Relaxed structures: In0.3125Al0.6875P/AlP on GaAs(001)

Each layer is strained to the substrate's lattice, and an alloy is one quasirandom cell.

A superlattice of the two layers (Al39In9P48), relaxed in r2SCAN:
96
Lattice="7.9917 0 0 0 7.9917 0 0 0 32.3714" pbc="T T T"
In 0.03 7.978 0.746
In 3.968 7.979 0.745
In 0.026 4.009 0.753
Al 3.97 4.014 0.755
P 5.895 4.092 2.128
P 2.096 3.994 2.24
P 5.996 7.901 2.217
P 1.999 0.005 2.329
Al 5.979 5.977 3.547
Al 2.014 2.015 3.6
In 5.979 2.021 3.584
Al 2.014 5.98 3.584
P 4.017 5.992 4.896
P 7.972 5.979 4.873
P 0.094 2.007 4.997
P 3.901 1.999 5.022
Al 4 4.029 6.249
Al 7.987 4.027 6.246
Al 7.987 7.957 6.248
Al 4 7.958 6.251
P 1.998 4.109 7.508
P 2.007 7.882 7.531
P 5.981 0 7.597
P 5.993 3.996 7.575
In 2.018 2.013 8.92
Al 5.976 2.013 8.925
Al 2.013 5.98 8.919
Al 5.978 5.979 8.914
P 0.008 5.992 10.169
P 7.891 1.996 10.286
P 3.986 5.895 10.256
P 4.098 2.096 10.373
Al 3.998 4.032 11.743
In 3.995 7.956 11.743
In 0.003 4.033 11.754
In 0.005 7.952 11.753
P 2.102 4 13.203
P 5.892 4.121 13.154
P 2.003 0 13.301
P 5.993 7.876 13.254
Al 2.019 2.019 14.563
In 5.976 2.026 14.571
Al 2.018 5.976 14.567
Al 5.976 5.973 14.607
P 0.012 5.971 15.887
P 3.985 5.989 15.929
P 0.104 2.017 15.961
P 3.893 2.003 16.003
Al 0.021 7.977 17.218
Al 0.022 4.01 17.253
Al 3.975 4.011 17.268
Al 3.975 7.977 17.255
P 5.998 3.997 18.543
P 6.003 7.99 18.527
P 1.994 4.013 18.592
P 1.989 7.974 18.574
Al 1.995 1.995 19.868
Al 5.997 1.995 19.851
Al 1.994 5.997 19.898
Al 5.997 5.996 19.856
P 4.001 1.996 21.17
P 7.987 1.997 21.175
P 4.006 5.995 21.182
P 7.981 5.995 21.187
Al 4 0.002 22.487
Al 7.988 0.002 22.488
Al 4 3.993 22.487
Al 7.988 3.993 22.488
P 1.997 0 23.793
P 5.994 0.001 23.798
P 1.997 3.995 23.797
P 5.995 3.994 23.802
Al 1.995 1.994 25.105
Al 5.996 1.994 25.106
Al 1.995 5.996 25.107
Al 5.996 5.996 25.107
P 3.997 1.994 26.405
P 7.99 1.988 26.422
P 3.996 5.997 26.411
P 7.991 6.002 26.426
Al 3.998 0.003 27.721
Al 3.998 3.992 27.707
Al 7.988 3.992 27.717
Al 7.988 0.002 27.756
P 2.018 0.007 29.048
P 2.002 3.988 29.006
P 5.989 3.992 29.024
P 5.972 0.002 29.064
Al 2.019 2.017 30.349
Al 2.017 5.974 30.316
Al 5.971 2.016 30.363
Al 5.972 5.975 30.351
P 0.005 2 31.604
P 0.018 5.991 31.571
P 3.988 2.101 31.701
P 3.973 5.89 31.667
